Relaxed structures: Fm-3m ScS(100) on P63mc BeO(10-10)

5 cells of ScS(100) on 6 of BeO(10-10), with [001] along [1-210]; the film is strained by +3.3% and +0.7% in the plane and −0.4% along its normal. The learned potential PET-MAD placed the film on the substrate, for up to three pairs of terminations. DFT then relaxed up to 6 Å on each side of the interface, with the rest of the substrate held and the rest of the film rigid, and the same atoms of each slab alone.

The strained slab of Fm-3m ScS(100) alone (25 S and 25 Sc atoms), relaxed in r2SCAN+rVV10:
50
Lattice="-5.3774 0 0 -2.6887 -13.0987 0 0 0 24" pbc="T T F"
S -4.025 -11.321 6.688
S -6.714 -8.701 6.688
S -4.025 -6.082 6.688
S -1.336 -3.462 6.688
S -4.025 -0.842 6.688
Sc -6.714 -11.321 7.012
Sc -4.025 -8.701 7.012
Sc -1.337 -6.082 7.012
Sc -4.025 -3.462 7.012
Sc -1.337 -0.842 7.012
Sc -4.024 -11.322 9.361
Sc -6.713 -8.701 9.361
Sc -4.024 -6.082 9.361
Sc -1.335 -3.462 9.361
Sc -4.024 -0.842 9.361
S -6.713 -11.321 9.466
S -4.025 -8.702 9.466
S -1.336 -6.082 9.466
S -4.024 -3.462 9.466
S -1.336 -0.842 9.466
Sc -6.713 -11.319 12.003
S -4.025 -11.319 12.003
S -6.713 -8.699 12.003
Sc -4.025 -8.699 12.003
S -4.025 -6.079 12.003
Sc -1.336 -6.079 12.003
Sc -4.025 -3.46 12.003
S -1.336 -3.46 12.003
S -4.025 -0.84 12.003
Sc -1.336 -0.84 12.003
S -6.714 -11.323 14.537
S -4.025 -8.703 14.537
S -1.337 -6.084 14.537
S -4.025 -3.464 14.537
S -1.337 -0.844 14.537
Sc -4.022 -11.322 14.609
Sc -6.711 -8.703 14.609
Sc -4.022 -6.083 14.609
Sc -1.334 -3.463 14.609
Sc -4.022 -0.843 14.609
Sc -6.714 -11.321 16.991
Sc -4.025 -8.701 16.991
Sc -1.337 -6.081 16.991
Sc -4.025 -3.461 16.991
Sc -1.337 -0.842 16.991
S -4.025 -11.321 17.274
S -6.713 -8.701 17.274
S -4.025 -6.082 17.274
S -1.336 -3.462 17.274
S -4.025 -0.842 17.274
